Relaxed crystal structures

Ni3TiO5 (P63/mmc), relaxed in r2SCAN+U:
{"group": "P6_3/mmc", "cell": {"a": 3.229, "c": 22.48}, "sites": [["Ni", "2a", 0, 0, 0], ["Ni", "4f", "1/3", "2/3", 0.6211], ["Ti", "2c", "1/3", "2/3", 0.25], ["O", "2b", 0, 0, 0.25], ["O", "4e", 0, 0, 0.0773], ["O", "4f", "1/3", "2/3", 0.1666]]}

Ni3TiO5 (C2/m), relaxed in r2SCAN+U:
{"group": "C2/m", "cell": {"a": 5.185, "b": 14.566, "c": 5.144, "beta": 110.17}, "sites": [["Ti", "4g", 0, 0.1029, 0], ["Ni", "2b", 0, 0.5, 0], ["Ni", "2c", 0, 0, 0.5], ["Ni", "4g", 0, 0.304, 0], ["Ni", "4h", 0, 0.2043, 0.5], ["O", "4i", 0.2162, 0, 0.2138], ["O", "8j", 0.2281, 0.0997, 0.7668], ["O", "8j", 0.2317, 0.2018, 0.2365]]}

Ni3TiO5 (P3), relaxed in r2SCAN+U:
{"group": "P3", "cell": {"a": 5.082, "c": 11.787}, "sites": [["Ti", "1b", "1/3", "2/3", 0.082], ["Ni", "1a", 0, 0, 0.107], ["Ni", "1b", "1/3", "2/3", 0.3151], ["Ti", "1c", "2/3", "1/3", 0.2647], ["Ni", "1c", "2/3", "1/3", 0.4912], ["Ti", "1a", 0, 0, 0.4666], ["Ni", "3d", 0.3324, -0.0099, 0.681], ["Ni", "3d", 0.339, 0.3274, 0.8883], ["O", "3d", 0.3089, 0.9713, -0.0067], ["O", "3d", 0.3554, 0.3677, 0.1894], ["O", "3d", 0.3406, 0.0365, 0.3818], ["O", "3d", 0.3163, 0.3031, 0.5828], ["O", "1a", 0, 0, 0.7888], ["O", "1b", "1/3", "2/3", 0.7891], ["O", "1c", "2/3", "1/3", 0.7874]]}

Ni3TiO5 (P-3), relaxed in r2SCAN+U:
{"group": "P-3", "cell": {"a": 5.099, "c": 23.679}, "sites": [["O", "1a", 0, 0, 0], ["O", "2d", "1/3", "2/3", 0.0001], ["Ni", "6g", 0.3401, 0.3305, 0.0513], ["O", "6g", 0.3096, 0.9818, 0.1016], ["Ni", "2d", "1/3", "2/3", 0.1445], ["Ni", "2c", 0, 0, 0.1499], ["O", "6g", 0.3527, 0.3719, 0.2091], ["Ti", "2d", "1/3", "2/3", 0.2595], ["Ti", "2d", "2/3", "1/3", 0.2364], ["O", "6g", 0.3388, 0.0122, 0.3006], ["Ni", "2d", "2/3", "1/3", 0.3521], ["Ti", "2c", 0, 0, 0.3442], ["O", "6g", 0.3156, 0.2986, 0.3981], ["Ni", "6g", 0.3318, 0.9903, 0.4487], ["O", "1b", 0, 0, 0.5], ["O", "2d", "1/3", "2/3", 0.5004]]}

Ni3TiO5 (P-1), relaxed in r2SCAN+U:
{"group": "P-1", "cell": {"a": 10.176, "b": 5.086, "c": 11.843, "alpha": 90.01, "beta": 89.94, "gamma": 119.97}, "sites": [["Ti", "2i", 0.4167, 0.6614, 0.0289], ["Ti", "2i", 0.9169, 0.6719, 0.0318], ["Ti", "2i", 0.2522, 0.001, 0.1978], ["Ni", "2i", 0.7491, -0.0002, 0.1918], ["Ni", "2i", 0.5891, 0.3359, 0.2041], ["Ni", "2i", 0.0785, 0.3317, 0.2019], ["Ni", "2i", 0.4197, 0.9938, 0.3978], ["Ni", "2i", 0.2543, 0.3414, 0.3989], ["Ni", "2i", 0.0767, 0.6619, 0.3977], ["Ni", "2i", 0.9122, 0.989, 0.3966], ["Ni", "2i", 0.7549, 0.3419, 0.3947], ["Ni", "2i", 0.5831, 0.676, 0.3966], ["O", "2i", 0.4244, 0.0101, 0.0932], ["O", "2i", 0.2436, 0.3337, 0.0944], ["O", "2i", 0.0821, 0.6528, 0.0939], ["O", "2i", 0.9316, 0.018, 0.0915], ["O", "2i", 0.7429, 0.3513, 0.0898], ["O", "2i", 0.575, 0.6339, 0.0911], ["O", "2i", 0.4064, 0.2981, 0.2904], ["O", "2i", 0.103, 0.0184, 0.2905], ["O", "2i", 0.2423, 0.6848, 0.2907], ["O", "2i", 0.9158, 0.3111, 0.3004], ["O", "2i", 0.5937, 0.0178, 0.3004], ["O", "2i", 0.7409, 0.6737, 0.3], ["O", "2i", 0.2496, -0.0004, 0.4953], ["O", "2i", 0.4172, 0.665, 0.4987], ["O", "2i", 0.916, 0.6681, 0.5021]]}

Ni3TiO5 (P1), relaxed in r2SCAN+U:
{"group": "P1", "cell": {"a": 5.063, "b": 5.094, "c": 23.55, "alpha": 90.39, "beta": 89.68, "gamma": 119.82}, "sites": [["Ti", "1a", 0, 0.667, 0.047], ["Ni", "1a", 0.6798, 0.0104, 0.0518], ["Ti", "1a", 0.3432, 0.6134, 0.1433], ["Ni", "1a", 0.0197, -0.0273, 0.1591], ["Ti", "1a", 0.6912, 0.3036, 0.2369], ["Ni", "1a", 0.3534, 0.6475, 0.2603], ["Ti", "1a", 0.0149, -0.0246, 0.3335], ["Ni", "1a", 0.6843, 0.3164, 0.3561], ["Ti", "1a", 0.3512, 0.6493, 0.4294], ["Ni", "1a", 0.0167, -0.0124, 0.4527], ["Ti", "1a", 0.6803, 0.3202, 0.5301], ["Ni", "1a", 0.3488, 0.6572, 0.5421], ["Ni", "1a", 0.3384, -0.0079, 0.6371], ["Ni", "1a", 0.0139, 0.3173, 0.6372], ["Ni", "1a", 0.6888, 0.6672, 0.6372], ["Ni", "1a", 0.677, -0.0053, 0.7406], ["Ni", "1a", 0.346, 0.3294, 0.7406], ["Ni", "1a", 0.0117, 0.6603, 0.7406], ["Ni", "1a", 0.0084, -0.004, 0.8439], ["Ni", "1a", 0.3425, 0.6651, 0.8439], ["Ni", "1a", 0.6774, 0.331, 0.8439], ["Ni", "1a", 0.3438, 0.0086, 0.9472], ["Ni", "1a", 0.0143, 0.3318, 0.9474], ["Ni", "1a", 0.664, 0.66, 0.9475], ["O", "1a", -0.0111, 0.9696, -0.0002], ["O", "1a", 0.3304, 0.6896, -0.0006], ["O", "1a", 0.699, 0.34, 0.0005], ["O", "1a", 0.3099, 0.927, 0.1019], ["O", "1a", 0.0303, 0.3433, 0.0982], ["O", "1a", 0.7031, 0.6927, 0.1006], ["O", "1a", 0.3734, 0.3407, 0.1975], ["O", "1a", 0.6522, 0.9633, 0.1986], ["O", "1a", 0.0354, 0.6217, 0.1995], ["O", "1a", 0.3677, 0.0222, 0.2947], ["O", "1a", 0.9781, 0.2876, 0.2946], ["O", "1a", 0.7107, 0.6328, 0.2947], ["O", "1a", 0.0452, 0.6929, 0.3907], ["O", "1a", 0.3096, 0.3047, 0.3908], ["O", "1a", 0.6971, 0.9566, 0.3907], ["O", "1a", 0.0234, 0.3584, 0.4872], ["O", "1a", 0.6464, 0.6253, 0.4872], ["O", "1a", 0.379, 0.9819, 0.4874], ["O", "1a", 0.9975, 0.6273, 0.588], ["O", "1a", 0.378, 0.3375, 0.5879], ["O", "1a", 0.6693, 0.0086, 0.5878], ["O", "1a", 0.0127, -0.0065, 0.6908], ["O", "1a", 0.3463, 0.6605, 0.6904], ["O", "1a", 0.6793, 0.3267, 0.6913], ["O", "1a", 0.3437, -0.0037, 0.7941], ["O", "1a", 0.0112, 0.3293, 0.7941], ["O", "1a", 0.6771, 0.6629, 0.7941], ["O", "1a", 0.6764, -0.0008, 0.8974], ["O", "1a", 0.3419, 0.3325, 0.8971], ["O", "1a", 0.0073, 0.6644, 0.8974]]}

Ni3TiO5 (R-3m), relaxed in r2SCAN+U:
{"group": "R-3m", "cell": {"a": 5.929, "c": 71.902}, "sites": [["Ni", "3a", 0, 0, 0], ["Ni", "18h", 0.5014, 0.4986, 0.6995], ["Ni", "18h", 0.5001, 0.4999, 0.3999], ["Ni", "18h", 0.4992, 0.5008, 0.1004], ["Ni", "6c", 0, 0, 0.8001], ["Ni", "9d", 0.5, 0, 0.5], ["Ti", "6c", 0, 0, 0.676], ["Ti", "6c", 0, 0, 0.4], ["Ti", "6c", 0, 0, 0.1243], ["Ti", "6c", 0, 0, 0.4753], ["O", "6c", 0, 0, 0.3497], ["O", "18h", 0.5043, 0.4957, 0.3503], ["O", "6c", 0, 0, 0.0499], ["O", "18h", 0.4893, 0.5107, 0.0509], ["O", "6c", 0, 0, 0.75], ["O", "18h", 0.5106, 0.4894, 0.749], ["O", "6c", 0, 0, 0.4498], ["O", "18h", 0.4959, 0.5041, 0.4498], ["O", "6c", 0, 0, 0.15], ["O", "18h", 0.5031, 0.4969, 0.1503]]}

Ni3TiO5 (P21/c), relaxed in r2SCAN+U:
{"group": "P2_1/c", "cell": {"a": 8.303, "b": 5.947, "c": 15.259, "beta": 105.57}, "sites": [["Ni", "4e", 0.0019, 0.1273, 0.2543], ["Ni", "4e", 0.1042, 0.1247, 0.4513], ["Ni", "4e", 0.2092, 0.6221, 0.6504], ["Ni", "4e", 0.3096, 0.6183, 0.8504], ["Ni", "4e", 0.402, 0.1326, 0.0504], ["Ni", "4e", 0.4058, 0.6253, 0.0551], ["Ti", "4e", 0.1072, 0.6276, 0.4424], ["Ti", "4e", 0.3662, 0.1215, 0.7516], ["O", "4e", 0.0377, 0.1127, 0.8519], ["O", "4e", 0.062, 0.6341, 0.8519], ["O", "4e", 0.1395, 0.6505, 0.04], ["O", "4e", 0.1404, 0.1061, 0.0414], ["O", "4e", 0.2446, 0.1206, 0.2511], ["O", "4e", 0.2444, 0.6367, 0.2492], ["O", "4e", 0.3434, 0.6286, 0.4542], ["O", "4e", 0.351, 0.1107, 0.4571], ["O", "4e", 0.4468, 0.1255, 0.6507], ["O", "4e", 0.4517, 0.6179, 0.6481]]}
